Relaxed structures: R3m GeTe(11-20) on I-42d CuGaS2(110)

3 cells of GeTe(11-20) on 2 of CuGaS2(110), with [1-102] along [1-10]; the film is strained by +2.5% and −1.5% in the plane and +0.1% along its normal. The learned potential PET-MAD placed the film on the substrate, for up to three pairs of terminations. DFT then relaxed up to 6 Å on each side of the interface, with the rest of the substrate held and the rest of the film rigid, and the same atoms of each slab alone.

The interface (24 Cu, 24 Ga, 33 Ge, 48 S and 33 Te atoms), relaxed in r2SCAN+rVV10:
162
Lattice="4.3727 6.0972 0 -8.5019 6.0972 0 0 0 57.6" pbc="T T F"
S -3.189 2.337 6.561
S -5.254 8.434 6.561
S -7.486 5.406 6.885
S -1.048 5.406 6.885
Cu -1.369 3.237 7.415
Ga -5.573 6.471 7.406
Ga 0.864 6.471 7.406
Cu -3.434 9.334 7.415
Cu -6.149 8.968 8.583
Cu 0.289 8.968 8.583
S 0.088 2.283 8.793
S -4.242 5.25 8.761
S 2.195 5.25 8.761
Ga -2.126 6.092 8.758
Ga 4.312 6.092 8.758
S -1.976 8.38 8.793
S -3.174 2.287 10.627
Ga -1.013 3.061 10.637
S -7.455 5.346 10.644
S -1.018 5.346 10.644
Cu -5.294 6.093 10.622
Cu 1.143 6.093 10.622
S -5.239 8.384 10.627
Ga -3.078 9.158 10.637
Cu 0 0 12.513
S 0.029 2.285 12.515
Ga -4.251 3.049 12.513
Ga 2.186 3.049 12.513
S -4.22 5.337 12.511
S 2.218 5.337 12.511
Cu -2.065 6.097 12.513
S -2.035 8.382 12.515
S -3.187 2.288 14.391
Cu -1.032 3.049 14.389
S -1.003 5.334 14.387
Ga -5.283 6.097 14.389
Ga 1.154 6.097 14.389
S -5.252 8.385 14.391
Cu -3.097 9.146 14.389
S -3.067 11.431 14.387
Ga 0 0 16.265
S 0.031 2.288 16.263
Cu -4.251 3.049 16.265
Cu 2.186 3.049 16.265
S -4.221 5.334 16.266
S 2.216 5.334 16.266
Ga -2.065 6.097 16.265
S -2.033 8.385 16.263
Ga -1.032 3.049 18.14
S -7.438 5.337 18.142
S -1.001 5.337 18.142
Cu -5.283 6.097 18.14
Cu 1.154 6.097 18.14
S -5.254 8.382 18.139
S 1.183 8.382 18.139
Ga -3.097 9.146 18.14
Cu 0 0 20.016
S 0.029 2.285 20.018
Ga -4.251 3.049 20.016
Ga 2.186 3.049 20.016
S -4.22 5.337 20.015
S 2.218 5.337 20.015
Cu -2.065 6.097 20.016
S -2.035 8.382 20.018
S -3.187 2.288 21.894
Cu -1.032 3.049 21.892
S -1.003 5.334 21.89
Ga -5.283 6.097 21.892
Ga 1.154 6.097 21.892
S -5.252 8.385 21.894
Cu -3.097 9.146 21.892
S -3.067 11.431 21.89
S 0.079 2.27 23.703
S -2.067 8.403 23.738
Cu 0.08 9.161 23.744
S -4.215 5.35 23.785
S 2.227 5.332 23.799
Ga -8.489 6.088 23.774
Ga -2.055 6.124 23.756
Cu -6.269 9.134 23.834
Ga -1.073 3.021 25.51
S -7.374 5.341 25.649
S -0.949 5.306 25.593
S 1.161 8.38 25.592
Cu -5.199 6.122 25.704
Cu 1.217 6.099 25.742
Ga -3.098 9.149 25.655
S -5.278 8.408 25.785
Cu -2.46 6.123 27.018
Cu -0.087 0.099 27.333
S -0.154 2.345 27.438
S -1.923 8.281 27.353
Ga -4.218 3.102 27.49
Ga 1.985 3.107 27.588
S -4.389 5.35 27.705
S 2.253 5.366 27.66
Te -3.175 2.346 29.823
Ge -7.369 5.857 29.837
Ge 1.192 5.686 29.874
Ge -3.155 5.736 30.083
Te 1.532 2.415 30.227
Te -3.208 8.478 30.184
Te 3.374 5.545 31.734
Te -5.39 5.379 31.798
Ge -0.909 8.638 31.775
Ge -0.807 2.703 32.226
Te -0.957 5.462 32.197
Ge -4.966 8.816 32.162
Te -3.052 2.422 34.155
Ge 1.366 5.809 34.194
Te 1.183 2.407 34.252
Ge -7.2 5.733 34.323
Ge -2.81 5.755 34.26
Te -2.892 8.512 34.324
Ge -0.68 2.652 36.279
Te -5.173 5.466 36.283
Te -0.881 5.466 36.283
Te 3.41 5.466 36.283
Ge -4.891 8.75 36.279
Ge -0.599 8.75 36.279
Te -3.068 2.418 38.374
Te 1.224 2.418 38.374
Ge -7.077 5.701 38.37
Ge -2.786 5.701 38.37
Ge 1.506 5.701 38.37
Te -2.987 8.515 38.374
Ge -0.68 2.652 40.46
Te -5.173 5.466 40.464
Te -0.881 5.466 40.464
Te 3.41 5.466 40.464
Ge -4.891 8.75 40.46
Ge -0.599 8.75 40.46
Te -3.068 2.418 42.554
Te 1.224 2.418 42.554
Ge -7.077 5.701 42.55
Ge -2.786 5.701 42.55
Ge 1.506 5.701 42.55
Te -2.987 8.515 42.554
Ge -0.68 2.652 44.64
Te -5.173 5.466 44.644
Te -0.881 5.466 44.644
Te 3.41 5.466 44.644
Ge -4.891 8.75 44.64
Ge -0.599 8.75 44.64
Ge -7.164 5.805 46.615
Ge -2.873 5.805 46.615
Ge 1.419 5.805 46.615
Te -3.063 2.426 46.692
Te 1.229 2.426 46.692
Te -2.982 8.524 46.692
Te -5.227 5.474 48.938
Te -0.935 5.474 48.938
Te 3.356 5.474 48.938
Ge -0.877 2.594 49.125
Ge -5.088 8.691 49.125
Ge -0.796 8.691 49.125
Ge -7.335 5.773 50.745
Ge -3.044 5.773 50.745
Ge 1.248 5.773 50.745
Te -3.105 2.395 50.999
Te 1.187 2.395 50.999
Te -3.024 8.492 50.999

The strained slab of R3m GeTe(11-20) alone (33 Ge and 33 Te atoms), relaxed in r2SCAN+rVV10:
66
Lattice="4.3727 6.0972 0 -8.5019 6.0972 0 0 0 34.56" pbc="T T F"
Te -3.131 2.398 6.843
Te 1.16 2.398 6.843
Te -3.05 8.495 6.844
Ge -7.376 5.827 7.054
Ge -3.084 5.826 7.054
Ge 1.207 5.826 7.053
Ge -0.918 2.612 8.698
Ge -5.129 8.709 8.698
Ge -0.837 8.709 8.698
Te -5.263 5.483 8.864
Te -0.972 5.483 8.864
Te 3.319 5.483 8.864
Te -3.083 2.417 11.044
Te 1.208 2.418 11.044
Te -3.002 8.515 11.044
Ge -7.185 5.814 11.145
Ge -2.894 5.814 11.145
Ge 1.398 5.814 11.145
Ge -0.696 2.66 13.097
Te -5.189 5.474 13.101
Te -0.897 5.474 13.101
Te 3.394 5.474 13.101
Ge -4.907 8.757 13.097
Ge -0.615 8.757 13.097
Te -3.084 2.425 15.191
Te 1.208 2.425 15.191
Ge -7.093 5.708 15.187
Ge -2.802 5.708 15.187
Ge 1.49 5.708 15.187
Te -3.002 8.522 15.191
Ge -0.696 2.66 17.277
Te -5.189 5.474 17.281
Te -0.897 5.474 17.281
Te 3.394 5.474 17.281
Ge -4.907 8.757 17.277
Ge -0.615 8.757 17.277
Te -3.084 2.425 19.372
Te 1.208 2.425 19.372
Ge -7.093 5.708 19.368
Ge -2.802 5.708 19.368
Ge 1.49 5.708 19.368
Te -3.002 8.522 19.372
Ge -0.696 2.66 21.458
Te -5.189 5.474 21.462
Te -0.897 5.474 21.462
Te 3.394 5.474 21.462
Ge -4.907 8.757 21.458
Ge -0.615 8.757 21.458
Ge -7.18 5.812 23.433
Ge -2.889 5.812 23.433
Ge 1.403 5.812 23.433
Te -3.079 2.433 23.509
Te 1.213 2.433 23.509
Te -2.998 8.531 23.509
Te -5.243 5.481 25.756
Te -0.951 5.481 25.756
Te 3.34 5.481 25.756
Ge -0.893 2.601 25.943
Ge -5.104 8.698 25.943
Ge -0.812 8.698 25.943
Ge -7.351 5.78 27.562
Ge -3.06 5.78 27.562
Ge 1.232 5.78 27.562
Te -3.121 2.402 27.817
Te 1.171 2.402 27.817
Te -3.04 8.499 27.817
